Relaxed point defects in Mg5CdS6 (C2/m)

Each is one defect in a periodic cell, named by the atoms that it adds and removes. Nearby atoms may have rearranged, and its site needn't be the most stable one. Unless it was free, the lattice is the bulk crystal's, which may come from another functional.

P in place of one S atom (Cd4Mg20PS23, charge +1), relaxed in r2SCAN:
48
Lattice="-5.3748 5.5714 6.0574 -5.3748 -5.5714 6.0574 7.4962 5.5714 6.0725" pbc="T T T"
Mg -1.175 1.894 3.17
S -3.175 -1.867 4.454
S -0.077 -0.03 4.634
S -3.251 1.898 4.587
S -0.062 3.667 4.642
Mg -5.297 -1.776 6.04
Mg -2.233 -0.048 6.046
Mg 1.062 1.801 6.093
Mg -2.185 3.699 6.113
Mg 4.3 3.727 6.105
Mg 1.072 5.59 6.126
P -3.814 -3.347 7.55
S -4.327 3.725 7.531
S -0.987 5.478 7.524
S 5.527 5.667 7.543
S -1.771 -2.277 7.598
S -4.276 0.1 7.557
S -1.107 1.782 7.575
S 2.123 3.674 7.56
Cd -6.436 -0.017 9.041
Cd -3.263 5.712 9.014
Mg -3.216 1.909 9.056
Mg 3.206 1.882 9.076
Mg -6.432 3.738 9.065
Mg 0.029 3.7 9.082
Cd 3.198 5.591 9.066
Mg -0.127 7.343 9.122
Cd 0.016 0.069 9.176
Mg -3.358 -1.712 9.435
S -8.677 -0.072 10.556
S -5.306 1.914 10.616
S -2.079 3.698 10.564
S 0.995 9.229 10.559
S -2.186 0.046 10.71
S 1.151 1.918 10.664
S 1.008 5.578 10.66
S -2.145 7.457 10.757
Mg -7.446 1.641 11.821
Mg -4.115 3.74 11.953
Mg -1.056 1.891 12.126
Mg -1.077 5.581 12.137
Mg 2.09 7.423 12.142
S -3.339 1.944 13.615
S -0.001 3.642 13.624
S -3.244 5.507 13.607
S -0.041 7.475 13.641
Mg -2.189 3.659 15.122
Mg -3.259 5.472 18.058

P in place of one S atom (Cd4Mg20PS23, charge +3), loosely relaxed in r2SCAN:
48
Lattice="-5.3748 5.5714 6.0574 -5.3748 -5.5714 6.0574 7.4962 5.5714 6.0725" pbc="T T T"
Mg -1.253 1.668 3.216
S -3.053 -1.943 4.508
S 0.019 3.581 4.459
S 0.002 -0.014 4.599
S -3.266 1.844 4.653
Mg -4.877 -1.094 5.734
Mg -2.018 0.034 6.145
Mg 1.092 1.817 6.079
Mg -5.401 1.936 6.139
Mg -2.141 3.716 6.063
Mg 4.236 3.672 6.116
Mg 1.064 5.528 6.071
P -5.653 -3.083 6.77
S -1.075 5.575 7.504
S -1.227 -1.978 7.555
S -4.141 0.135 7.636
S -1.009 1.891 7.641
S 2.086 3.615 7.598
S -4.3 3.766 7.589
S 5.351 5.477 7.583
Cd 3.18 5.569 8.987
Cd -0.047 -0.108 9.054
Cd -6.412 -0.021 9.111
Mg 3.283 1.833 9.105
Mg -3.134 1.915 9.139
Mg -6.386 3.674 9.082
Mg -0.002 3.76 9.107
Mg -0.062 7.437 9.058
Mg -3.171 -1.711 9.221
Cd -3.142 5.477 9.19
S -5.247 1.878 10.598
S 0.96 5.645 10.594
S -2.196 7.454 10.577
S -8.667 -0.016 10.687
S -2.177 -0.013 10.704
S -2.052 3.648 10.693
S 1 9.214 10.654
S 1.15 1.885 10.862
Mg -7.307 1.794 11.939
Mg -4.276 3.707 12.135
Mg -1.097 5.603 12.099
Mg 2.034 10.924 12.108
Mg -1.214 1.737 12.185
S -3.299 1.914 13.649
S 0.064 3.464 13.616
S -0.02 7.382 13.623
S -3.145 5.511 13.674
Mg -2.298 3.642 15.287

P in place of one S atom (Cd4Mg20PS23, atomic moments summing to 0.6 μB), loosely relaxed in r2SCAN:
48
Lattice="-5.3748 5.5714 6.0574 -5.3748 -5.5714 6.0574 7.4962 5.5714 6.0725" pbc="T T T"
Mg -1.074 1.868 3.045
S -3.209 -1.893 4.577
P -0.015 -0.002 4.55
S -3.21 1.896 4.574
S 0.016 3.703 4.573
Mg -2.247 0.003 6.107
Mg 1.065 1.842 6.054
Mg -2.147 3.733 6.056
Mg 4.278 3.737 6.073
S -1.124 -1.884 7.548
S -4.288 0.002 7.548
S -1.121 1.885 7.549
S -1.032 5.573 7.542
S 5.379 5.576 7.514
S -4.319 -3.674 7.562
S -4.32 3.676 7.561
S 2.099 3.681 7.563
Mg -3.249 -1.858 9.1
Cd -6.473 0 9.108
Cd -0.009 0.001 9.088
Mg -3.248 1.861 9.1
Mg 3.203 1.87 9.099
Mg -6.452 3.706 9.098
Mg -0.007 3.704 9.09
Cd -3.186 5.573 9.074
Cd 3.206 5.571 9.094
Mg -0.007 7.442 9.091
S -2.214 0.001 10.638
S -5.359 1.869 10.63
S 1.082 1.907 10.627
S -2.122 3.663 10.614
S -2.122 7.482 10.617
S 1.08 9.239 10.629
S -8.663 -0.001 10.659
S 0.999 5.572 10.66
Mg -4.308 0.001 12.108
Mg 2.114 0.002 12.131
Mg -7.522 1.84 12.112
Mg -1.096 1.839 12.128
Mg -4.305 3.732 12.114
Mg 2.107 3.731 12.136
Mg -1.093 5.571 12.131
Mg 2.106 7.414 12.134
S -3.274 1.892 13.622
S -0.053 3.673 13.629
S -3.163 5.577 13.626
S -0.053 7.472 13.628
Mg -2.175 3.706 15.154

P in place of one S atom (Cd4Mg20PS23, charge +2, atomic moments summing to 0.6 μB), relaxed in r2SCAN:
48
Lattice="-5.3748 5.5714 6.0574 -5.3748 -5.5714 6.0574 7.4962 5.5714 6.0725" pbc="T T T"
Mg -1.258 1.873 3.191
S -3.215 -1.934 4.568
S -0.082 -0.023 4.6
S -3.292 1.887 4.597
S -0.053 3.651 4.597
Mg -2.233 -0.016 6.04
Mg 1.048 1.804 6.077
Mg -2.182 3.69 6.088
Mg 4.277 3.737 6.097
Mg 1.105 5.582 6.13
P -3.641 -3.274 7.517
S -4.332 3.749 7.527
S -0.969 5.469 7.513
S -1.679 -2.231 7.591
S -4.276 0.116 7.563
S -1.102 1.793 7.569
S 2.132 3.662 7.565
S 5.494 5.635 7.58
Cd -6.463 -0.01 9.037
Mg -3.199 1.928 9.05
Cd -3.211 5.612 9.034
Mg 3.201 1.865 9.091
Mg -6.438 3.721 9.081
Mg 0.041 3.687 9.09
Cd 3.186 5.56 9.085
Mg -0.092 7.342 9.103
Cd 0.032 0.097 9.183
Mg -3.36 -1.577 9.399
S -8.69 -0.07 10.584
S -5.277 1.913 10.586
S -2.06 3.688 10.577
S 0.982 5.591 10.649
S 0.966 9.218 10.556
S -2.17 0.065 10.721
S 1.167 1.915 10.72
S -2.213 7.456 10.658
Mg -7.321 1.555 11.829
Mg -4.116 3.737 11.956
Mg 2.056 10.986 11.987
Mg 2.114 3.876 12.126
Mg -1.105 5.588 12.124
Mg 2.064 7.427 12.141
Mg -1.06 1.879 12.155
S -3.331 1.942 13.614
S -0.001 3.635 13.634
S -3.247 5.511 13.6
S -0.069 7.482 13.627
Mg -2.205 3.664 15.124

P in place of one S atom (Cd8Mg40PS47, charge -1), relaxed in r2SCAN:
96
Lattice="-4.3141 0 12.1224 6.4355 -11.1427 0.0075 6.4355 11.1427 0.0075" pbc="T T T"
Mg 6.437 -7.406 0.008
Mg 3.22 -5.58 0.01
Mg 6.434 -3.729 0.012
Mg 3.205 -1.841 0.012
Mg 9.652 -1.832 0.013
Mg 0.01 0 0.013
Mg 6.415 0 0.024
Mg 3.206 1.84 0.012
Mg 9.652 1.832 0.013
Mg 6.434 3.728 0.012
Mg 3.22 5.58 0.01
Mg 6.437 7.406 0.009
S 10.755 0 1.449
S 4.259 -7.482 1.501
S 7.564 -5.559 1.486
S 4.262 -3.679 1.497
S 1.05 -1.937 1.452
S 7.465 -1.896 1.505
S 4.302 0 1.51
S 1.05 1.936 1.452
S 7.465 1.895 1.505
S 4.262 3.679 1.497
S 7.564 5.558 1.486
S 4.259 7.482 1.502
Cd 5.356 -5.571 3.037
Mg 2.138 -3.695 3.039
Mg 8.575 -3.703 3.048
Mg 5.35 -1.863 3.048
Cd 8.593 0 3.046
Mg 5.35 1.863 3.047
Mg 2.138 3.695 3.039
Mg 8.575 3.703 3.048
Cd 5.356 5.571 3.037
Mg 5.388 -9.319 3.074
Cd 2.041 0 3.107
Mg 5.388 9.319 3.074
S 6.457 -7.429 4.579
S 3.157 -5.573 4.591
S 6.46 -3.67 4.578
S 3.28 -1.933 4.582
S 9.643 -1.92 4.583
P -0.047 0 4.57
S 6.378 0 4.595
S 3.28 1.933 4.582
S 9.643 1.92 4.583
S 6.46 3.67 4.578
S 3.157 5.573 4.591
S 6.457 7.429 4.579
Mg 1.041 -1.8 6.027
Mg -2.123 0 6.036
Mg 1.042 1.799 6.027
Mg 4.284 -7.413 6.061
Mg 7.496 -5.571 6.066
Mg 4.283 -3.733 6.065
Mg 7.5 -1.839 6.066
Mg 4.272 0 6.055
Mg 7.5 1.838 6.067
Mg 4.282 3.733 6.065
Mg 7.496 5.571 6.066
Mg 4.284 7.413 6.061
S 5.401 -5.562 7.548
S 8.631 0 7.544
S 5.401 5.561 7.548
S 2.1 -7.464 7.558
S 2.094 -3.659 7.56
S -1.13 -1.925 7.585
S 5.328 -1.899 7.564
S 2.214 0 7.58
S -1.13 1.924 7.585
S 5.328 1.898 7.564
S 2.094 3.659 7.56
S 2.1 7.464 7.559
Mg 3.203 -9.271 9.098
Cd 3.196 -5.561 9.091
Mg -0.023 -3.705 9.095
Mg 6.419 -3.701 9.099
Mg 3.199 -1.858 9.099
Cd -0.016 0 9.076
Cd 6.419 0 9.102
Mg 3.199 1.857 9.099
Mg -0.023 3.704 9.095
Mg 6.419 3.7 9.099
Cd 3.196 5.561 9.091
Mg 3.203 9.271 9.098
S 4.298 -7.451 10.637
S 4.297 -3.662 10.64
S 1.071 -1.899 10.646
S 7.519 -1.902 10.632
S -2.219 0 10.643
S 1.072 1.898 10.647
S 7.519 1.902 10.633
S 4.297 3.661 10.639
S 4.299 7.451 10.637
S 0.997 -5.572 10.652
S 4.209 0 10.659
S 0.997 5.572 10.652
